Relaxed surfaces of Na6SnMg2Al2HfO12 (C2)

Miller indices refer to the conventional cell with roughly a = 5.3 Å, b = 9.1 Å, c = 11.3 Å, beta = 108.1°. A slab's termination, or an adsorbate's site, needn't be the most stable one. Unless it was free, the lattice is the bulk crystal's, which may come from another functional.

A (132) slab (10 Al, 5 Hf, 10 Mg, 30 Na, 60 O and 5 Sn atoms), relaxed in r2SCAN with the first 24 atoms held:
120
Lattice="9.112 0 0 -3.0305 12.8197 0 0 0 24.2737" pbc="T T F"
O 6.054 2.886 11.906
O -0.013 9.291 11.905
O 0.102 2.96 12.011
O 2.963 2.992 12.044
O 3.143 9.368 12.018
O 5.998 9.397 12.044
Na 4.528 1.1 12.103
Na 7.611 1.124 12.142
Al 1.524 4.321 12.139
Sn 4.56 4.319 12.136
Mg 7.596 4.318 12.136
Na -1.529 7.494 12.104
Hf -1.513 10.728 12.135
Mg 1.525 10.728 12.135
Al 4.564 10.73 12.138
Na 1.542 1.14 12.167
O 2.967 5.659 12.224
Na 1.525 7.53 12.155
Na 4.585 7.541 12.171
O 6.002 12.072 12.224
O 0.106 5.669 12.265
O 3.148 12.079 12.257
O 6.054 5.748 12.369
O -0.013 12.163 12.369
Na 4.621 11.034 7.435
O 6.027 0.049 7.506
Na 1.581 4.645 7.461
O -0.029 6.439 7.523
Na 1.502 10.983 7.538
O 0.148 0.126 7.62
O 2.949 0.111 7.649
Na 7.587 4.549 7.569
Na 4.562 4.674 7.608
O 3.196 6.54 7.619
Na -1.52 11.079 7.626
O 6.003 6.51 7.67
Mg 7.647 1.331 7.804
Sn 4.546 1.376 7.82
O 2.945 2.688 7.769
Mg 1.586 7.73 7.801
Hf -1.5 7.774 7.837
O 5.966 9.1 7.768
Al 1.488 1.322 7.939
O 0.141 2.756 7.863
O 6.037 2.816 7.934
Al 4.552 7.726 7.936
O -0.023 9.245 7.938
O 3.174 9.164 7.859
O 1.514 1.439 9.801
O 4.553 7.844 9.798
O -1.436 7.9 9.809
O 4.647 1.516 9.854
O 7.519 1.559 9.861
Sn 0.001 2.9 9.93
Mg 3.04 2.894 9.943
Al 6.078 2.88 9.936
Na 3.023 6.018 9.891
O 1.431 7.971 9.861
Al 0.032 9.314 9.917
Hf 3.041 9.318 9.917
Mg 6.064 9.313 9.923
Na 6.043 12.446 9.891
O 7.514 4.218 10.002
Na 6.072 6.033 9.966
Na 0.053 6.066 9.957
O -1.407 10.612 10.044
O 1.442 10.64 10.005
Na 0.028 12.466 9.955
Na 3.078 12.504 9.959
O 4.659 4.214 10.05
O 1.504 4.3 10.168
O 4.546 10.722 10.169
O 1.506 4.334 14.109
O 4.55 10.734 14.106
O 4.659 4.41 14.231
O -1.41 10.831 14.238
Na -0.036 2.599 14.292
O 7.51 4.436 14.266
Sn -0.001 5.742 14.342
Mg 3.045 5.742 14.328
Al 6.081 5.758 14.344
Na 3.037 8.972 14.287
O 1.44 10.829 14.259
Mg 6.068 12.141 14.349
O 4.467 0.68 14.407
Na 3.076 2.612 14.359
Na 6.095 2.604 14.369
O -1.588 7.098 14.405
O 4.653 7.109 14.424
Na 0.026 9.003 14.375
Na 6.083 8.998 14.37
Al 0.033 12.146 14.36
Hf 3.039 12.14 14.353
O 1.602 0.723 14.467
O 7.589 0.792 14.478
O 1.52 7.193 14.479
Al 7.59 0.92 16.338
O 6.041 5.819 16.341
Al 1.498 7.325 16.338
O -0.018 12.21 16.336
Hf 1.534 0.863 16.434
O 0.138 5.882 16.406
O 3.172 12.292 16.41
Mg 4.624 0.892 16.476
O 2.945 5.968 16.518
Mg -1.456 7.285 16.474
Sn 4.551 7.267 16.452
O 5.965 12.373 16.517
O -0.067 2.146 16.588
O 2.961 8.548 16.611
O 6.234 2.09 16.664
Na 4.632 3.931 16.703
Na 7.59 3.992 16.711
O 0.155 8.504 16.664
Na -1.45 10.337 16.677
Na 1.507 10.411 16.732
O 3.011 2.195 16.752
Na 1.557 4.089 16.779
O 6.039 8.585 16.77
Na 4.595 10.502 16.832

A (10-2) slab (10 Al, 5 Hf, 10 Mg, 30 Na, 60 O and 5 Sn atoms), relaxed in r2SCAN:
120
Lattice="9.1155 0 0 0 12.8217 0 0 0 24.2876" pbc="T T F"
Na 6.076 6.715 7.447
Na 3.056 0.335 7.548
Na 6.077 0.324 7.485
O 1.486 2.137 7.52
Na 3.043 6.75 7.53
O 1.47 8.566 7.509
Na 9.095 0.272 7.628
O 4.714 2.222 7.623
Na 9.084 6.71 7.633
O 4.703 8.625 7.631
O 7.523 2.179 7.68
O 7.506 8.599 7.669
Mg 3.102 3.423 7.797
Hf 0.012 3.459 7.847
O 7.477 4.779 7.762
Mg 3.093 9.85 7.808
Sn 9.102 9.876 7.839
O 7.501 11.183 7.771
Al 6.066 3.406 7.938
O 1.486 4.937 7.947
O 4.68 4.85 7.861
Al 6.04 9.82 7.949
O 4.69 11.258 7.875
O 1.478 11.321 7.95
O 6.067 3.537 9.794
O 0.073 3.586 9.815
O 6.07 9.953 9.805
Na 1.583 1.73 9.942
Na 4.541 1.728 9.924
Na 7.535 1.689 9.945
O 2.946 3.649 9.863
Al 1.543 5.01 9.913
Hf 4.551 5.004 9.917
Mg 7.576 4.996 9.934
Na 1.569 8.165 9.928
Na 4.538 8.164 9.944
O 0.088 10.02 9.873
O 2.96 10.052 9.876
Al 1.519 11.387 9.939
Sn 4.55 11.4 9.943
O 0.095 6.317 10.039
O 2.954 6.329 9.999
Na 7.542 8.127 9.95
Mg 7.592 11.391 9.964
O 0.096 12.73 10.05
O 2.954 12.717 9.999
O 6.058 6.398 10.193
O 6.054 12.792 10.191
O 1.497 4.988 11.881
O 1.499 11.406 11.91
O 4.643 5.06 12.021
O 4.642 11.469 12.025
Sn 0.002 0 12.144
Mg 3.037 0 12.144
Al 6.067 0 12.144
Na 3.002 3.207 12.137
Na 6.112 3.207 12.139
Na 9.092 3.193 12.126
O 7.525 5.074 12.054
Hf 0 6.411 12.144
Mg 3.041 6.411 12.144
Al 6.061 6.411 12.144
Na 6.112 9.614 12.148
O 7.527 11.491 12.068
O 7.527 1.331 12.22
O 7.525 7.748 12.234
Na 3.002 9.614 12.151
Na 9.092 9.628 12.161
O 4.642 1.353 12.262
O 4.643 7.762 12.266
O 1.499 1.416 12.377
O 1.497 7.834 12.407
O 6.054 0.029 14.096
O 6.058 6.424 14.094
O 0.096 0.091 14.238
O 0.095 6.505 14.249
O 2.954 0.105 14.289
Al 1.519 1.434 14.349
Sn 4.55 1.422 14.345
Mg 7.592 1.431 14.324
Na 4.538 4.658 14.344
Na 7.542 4.695 14.337
O 2.954 6.492 14.288
Na 1.583 11.091 14.346
Na 7.535 11.132 14.343
O 0.088 2.802 14.415
O 2.96 2.77 14.411
Na 1.569 4.656 14.36
Al 1.543 7.812 14.375
Hf 4.551 7.817 14.371
Mg 7.576 7.825 14.354
O 2.946 9.173 14.424
Na 4.541 11.093 14.364
O 6.07 2.869 14.483
O 0.073 9.236 14.472
O 6.067 9.284 14.493
O 1.478 1.5 16.337
Al 6.04 3.002 16.339
O 1.486 7.885 16.341
Al 6.066 9.416 16.35
O 4.69 1.564 16.413
Sn 9.102 2.946 16.448
O 4.68 7.971 16.426
Hf 0.012 9.362 16.44
O 7.501 1.638 16.517
Mg 3.093 2.972 16.479
O 7.477 8.043 16.526
Mg 3.102 9.399 16.49
O 7.506 4.222 16.619
O 7.523 10.643 16.608
O 4.703 4.196 16.657
Na 9.084 6.111 16.655
O 4.714 10.599 16.665
Na 3.056 12.487 16.74
Na 9.095 12.55 16.66
O 1.47 4.256 16.779
Na 3.043 6.072 16.758
Na 6.076 6.107 16.841
O 1.486 10.685 16.768
Na 6.077 12.498 16.803
